Relaxed surfaces of SnSc5Ru6 (P-3m1)

Miller indices refer to the conventional cell with roughly a = 4.5 Å, c = 11.1 Å. A slab's termination, or an adsorbate's site, needn't be the most stable one. Unless it was free, the lattice is the bulk crystal's, which may come from another functional.

A (10-11) slab with Sc2Sn3 beyond the crystal's formula (Ru18Sc17Sn6), relaxed in r2SCAN:
41
Lattice="4.5137 0 0 2.2568 11.7361 0 0 0 27.1967" pbc="T T F"
Sn 2.257 3.357 7.097
Sc 4.514 0.972 7.55
Sn 4.514 10.477 8.081
Ru 4.514 3.367 8.417
Sc 2.257 8.364 8.756
Ru 2.257 1.273 8.983
Sc 4.514 5.932 9.328
Ru 2.257 10.872 9.544
Sc 2.257 3.867 10.022
Ru 4.514 8.656 10.106
Sc 4.514 1.7 10.605
Ru 2.257 6.577 10.755
Sc 4.514 11.235 11.148
Ru 4.514 4.368 11.444
Sn 2.257 9.129 11.745
Ru 2.257 2.142 12.084
Sc 4.514 7 12.362
Ru 2.257 11.676 12.677
Sc 2.257 4.824 13.002
Ru 4.514 9.541 13.289
Sc 4.514 2.613 13.598
Ru 2.257 7.422 13.908
Sc 2.257 0.402 14.195
Ru 4.514 5.286 14.519
Sc 2.257 9.963 14.834
Ru 2.257 3.084 15.113
Sn 4.514 7.834 15.452
Ru 4.514 0.859 15.753
Sc 2.257 5.727 16.049
Ru 4.514 10.386 16.442
Sc 4.514 3.526 16.592
Ru 2.257 8.306 17.091
Sc 2.257 1.359 17.175
Ru 4.514 6.091 17.652
Sc 2.257 11.03 17.868
Ru 2.257 3.953 18.213
Sc 4.514 8.599 18.44
Ru 4.514 1.859 18.779
Sn 2.257 6.486 19.116
Sc 4.514 4.255 19.646
Sn 2.257 1.869 20.099

A (10-11) slab with Ru2Sc4Sn3 beyond the crystal's formula (Ru14Sc14Sn5), relaxed in r2SCAN:
33
Lattice="4.5137 0 0 2.2568 11.7361 0 0 0 24.735" pbc="T T F"
Sn 4.514 5.589 7.099
Sc 2.257 3.305 7.555
Sc 4.514 0.872 8.158
Ru 2.257 5.652 8.444
Sn 4.514 10.461 8.702
Ru 4.514 3.471 8.944
Sc 2.257 8.228 9.252
Ru 2.257 1.317 9.49
Sc 4.514 6.104 10.034
Ru 2.257 10.863 10.13
Sc 2.257 3.895 10.581
Ru 4.514 8.724 10.766
Sc 4.514 1.725 11.159
Ru 2.257 6.597 11.452
Sc 4.514 11.248 11.713
Ru 4.514 4.383 12.076
Sn 2.257 9.132 12.368
Ru 2.257 2.145 12.659
Sc 4.514 7.017 13.022
Ru 2.257 11.667 13.283
Sc 2.257 4.803 13.576
Ru 4.514 9.541 13.969
Sc 4.514 2.633 14.154
Ru 2.257 7.401 14.606
Sc 2.257 0.425 14.701
Ru 4.514 5.211 15.245
Sc 2.257 10.036 15.483
Ru 2.257 3.058 15.791
Sn 4.514 7.803 16.033
Ru 4.514 0.876 16.291
Sc 2.257 5.657 16.577
Sc 4.514 3.223 17.18
Sn 2.257 0.939 17.636

A (10-11) slab with Sc4Sn beyond the crystal's formula (Ru18Sc19Sn4), relaxed in r2SCAN:
41
Lattice="4.5137 0 0 2.2568 11.7361 0 0 0 28.4208" pbc="T T F"
Sc 2.257 3.3 7.76
Sc 4.514 0.83 8.132
Sn 4.514 10.44 8.655
Ru 4.514 3.338 9.002
Sc 2.257 8.353 9.369
Ru 2.257 1.281 9.519
Sc 4.514 5.964 9.952
Ru 2.257 10.87 10.141
Sc 2.257 3.871 10.691
Ru 4.514 8.668 10.713
Sc 4.514 1.715 11.188
Ru 2.257 6.581 11.38
Sc 4.514 11.245 11.742
Ru 4.514 4.395 12.064
Sn 2.257 9.136 12.36
Ru 2.257 2.15 12.688
Sc 4.514 7.006 12.979
Ru 2.257 11.692 13.265
Sc 2.257 4.828 13.644
Ru 4.514 9.547 13.891
Sc 4.514 2.613 14.21
Ru 2.257 7.415 14.53
Sc 2.257 0.398 14.777
Ru 4.514 5.27 15.156
Sc 2.257 9.956 15.442
Ru 2.257 3.076 15.733
Sn 4.514 7.827 16.061
Ru 4.514 0.831 16.357
Sc 2.257 5.718 16.679
Ru 4.514 10.381 17.041
Sc 4.514 3.511 17.233
Sc 2.257 1.355 17.73
Ru 2.257 8.295 17.708
Ru 4.514 6.092 18.279
Sc 2.257 10.998 18.469
Ru 2.257 3.946 18.902
Sc 4.514 8.609 19.052
Ru 4.514 1.888 19.419
Sn 2.257 6.523 19.765
Sc 4.514 4.396 20.289
Sc 2.257 1.926 20.661

A (10-11) slab with Ru2Sc10Sn2 beyond the crystal's formula (Ru38Sc40Sn8), relaxed in r2SCAN:
86
Lattice="4.5137 0 0 0 23.4723 0 0 0 29.643" pbc="T T F"
Sc 0 5.512 7.761
Sc 2.257 3.141 8.145
Sc 0 15.032 8.381
Sc 0 0.803 8.749
Sc 2.257 12.561 8.758
Ru 2.257 5.564 9.049
Sn 0 10.443 9.286
Sn 2.257 22.162 9.275
Ru 0 3.438 9.49
Ru 2.257 15.074 9.626
Sc 2.257 8.232 9.855
Sc 0 20.074 9.987
Ru 2.257 1.275 10.097
Ru 0 13.022 10.137
Sc 2.257 17.695 10.575
Sc 0 6.06 10.695
Ru 2.257 10.86 10.744
Ru 0 22.593 10.752
Sc 2.257 3.883 11.19
Sc 0 15.606 11.316
Ru 2.257 20.393 11.332
Ru 0 8.717 11.359
Sc 0 1.73 11.768
Sc 2.257 13.446 11.807
Ru 2.257 6.59 12.049
Ru 0 18.31 12.001
Sc 2.257 22.994 12.337
Sc 0 11.251 12.353
Ru 0 4.357 12.698
Ru 2.257 16.129 12.69
Sn 2.257 9.13 12.946
Sn 0 20.867 12.972
Ru 2.257 2.152 13.268
Ru 0 13.892 13.315
Sc 0 7.013 13.641
Sc 2.257 18.738 13.599
Ru 2.257 11.693 13.874
Ru 0 23.431 13.852
Sc 2.257 4.811 14.23
Sc 0 16.562 14.274
Ru 0 9.551 14.503
Ru 2.257 21.289 14.497
Sc 0 2.606 14.803
Sc 2.257 14.356 14.84
Ru 2.257 7.411 15.14
Ru 0 19.146 15.146
Sc 2.257 0.401 15.369
Sc 0 12.152 15.413
Ru 0 5.27 15.769
Ru 2.257 17.004 15.791
Sc 2.257 9.949 16.002
Sc 0 21.697 16.044
Ru 2.257 3.071 16.328
Ru 0 14.811 16.375
Sn 0 7.832 16.697
Sn 2.257 19.568 16.671
Ru 2.257 12.606 16.945
Ru 0 0.833 16.953
Sc 2.257 5.711 17.29
Sc 0 17.44 17.306
Ru 0 10.372 17.594
Ru 2.257 22.125 17.642
Sc 0 3.516 17.836
Sc 2.257 15.232 17.875
Sc 2.257 1.357 18.327
Ru 2.257 8.246 18.284
Ru 0 20.042 18.311
Sc 0 13.08 18.453
Ru 0 6.102 18.899
Sc 2.257 10.902 18.948
Ru 2.257 17.841 18.891
Sc 0 22.74 19.068
Ru 2.257 3.94 19.506
Ru 0 15.687 19.546
Sc 2.257 20.361 19.656
Sc 0 8.731 19.788
Ru 0 1.889 20.017
Ru 2.257 13.524 20.153
Sn 2.257 6.519 20.357
Sn 0 18.273 20.368
Ru 0 11.399 20.594
Sc 0 4.401 20.885
Sc 2.257 16.159 20.894
Sc 2.257 1.931 21.262
Sc 0 13.822 21.498
Sc 2.257 11.45 21.882

A (10-11) slab with Ru4Sc8Sn beyond the crystal's formula (Ru16Sc18Sn3), relaxed in r2SCAN:
37
Lattice="4.5137 0 0 2.2568 11.7361 0 0 0 27.1795" pbc="T T F"
Sc 4.514 6.278 7.692
Sc 2.257 3.946 8.159
Sc 4.514 1.732 8.811
Ru 2.257 6.49 8.987
Sc 4.514 11.163 9.355
Ru 4.514 4.351 9.509
Sn 2.257 9.048 9.84
Ru 2.257 2.114 10.109
Sc 4.514 7.03 10.601
Ru 2.257 11.653 10.701
Sc 2.257 4.796 11.171
Ru 4.514 9.597 11.409
Sc 4.514 2.613 11.772
Ru 2.257 7.419 12.059
Sc 2.257 0.441 12.355
Ru 4.514 5.252 12.687
Sc 2.257 9.972 12.95
Ru 2.257 3.06 13.289
Sn 4.514 7.83 13.59
Ru 4.514 0.864 13.89
Sc 2.257 5.689 14.23
Ru 4.514 10.409 14.493
Sc 4.514 3.484 14.825
Ru 2.257 8.242 15.121
Sc 2.257 1.311 15.407
Ru 4.514 6.064 15.771
Sc 2.257 10.864 16.008
Ru 2.257 4.007 16.479
Sc 4.514 8.63 16.579
Ru 4.514 1.81 17.07
Sn 2.257 6.612 17.34
Ru 4.514 11.31 17.67
Sc 4.514 4.498 17.824
Ru 2.257 9.17 18.192
Sc 2.257 2.192 18.368
Sc 2.257 11.714 19.021
Sc 4.514 9.382 19.488

A (10-11) slab with Sc9Sn beyond the crystal's formula (Ru30Sc34Sn6), relaxed in r2SCAN:
70
Lattice="4.5137 0 0 0 23.4723 0 0 0 27.1795" pbc="T T F"
Sc 0 6.32 7.666
Sc 2.257 3.987 8.119
Sc 0 15.912 8.425
Sc 0 1.765 8.754
Sc 2.257 13.543 8.828
Ru 2.257 6.527 8.961
Sc 2.257 22.918 9.333
Sc 0 11.207 9.383
Ru 0 4.373 9.468
Ru 2.257 15.987 9.726
Sn 2.257 9.078 9.841
Sn 0 20.816 9.888
Ru 2.257 2.125 10.058
Ru 0 13.868 10.163
Sc 2.257 18.638 10.482
Sc 0 7.054 10.586
Ru 2.257 11.675 10.726
Ru 0 23.422 10.677
Sc 2.257 4.815 11.136
Sc 0 16.497 11.349
Ru 2.257 21.26 11.341
Ru 0 9.612 11.418
Sc 0 2.626 11.718
Sc 2.257 14.308 11.853
Ru 0 19.127 12.007
Ru 2.257 7.433 12.05
Sc 2.257 0.432 12.308
Sc 0 12.16 12.41
Ru 0 5.264 12.654
Ru 2.257 17.018 12.725
Sc 0 21.675 12.892
Sc 2.257 9.969 12.971
Ru 2.257 3.067 13.233
Ru 0 14.796 13.369
Sn 0 7.83 13.59
Sn 2.257 19.566 13.59
Ru 0 0.865 13.81
Ru 2.257 12.593 13.947
Sc 2.257 5.692 14.208
Sc 0 17.458 14.288
Ru 0 10.396 14.526
Ru 2.257 22.114 14.455
Sc 0 3.5 14.77
Sc 2.257 15.229 14.872
Ru 2.257 8.227 15.129
Ru 0 20.006 15.172
Sc 2.257 1.353 15.327
Sc 0 13.035 15.462
Ru 0 6.049 15.762
Ru 2.257 17.873 15.839
Sc 0 22.635 15.83
Sc 2.257 10.845 16.044
Ru 2.257 3.985 16.454
Ru 0 15.711 16.502
Sc 0 8.607 16.593
Sc 2.257 20.494 16.697
Ru 0 1.793 17.017
Ru 2.257 13.535 17.122
Sn 2.257 6.583 17.338
Sn 0 18.317 17.291
Ru 2.257 23.145 17.453
Ru 0 11.287 17.711
Sc 0 4.454 17.796
Sc 2.257 16.215 17.846
Ru 2.257 9.134 18.218
Sc 2.257 2.117 18.352
Sc 0 13.895 18.426
Sc 0 23.221 18.755
Sc 2.257 11.674 19.061
Sc 0 9.341 19.514
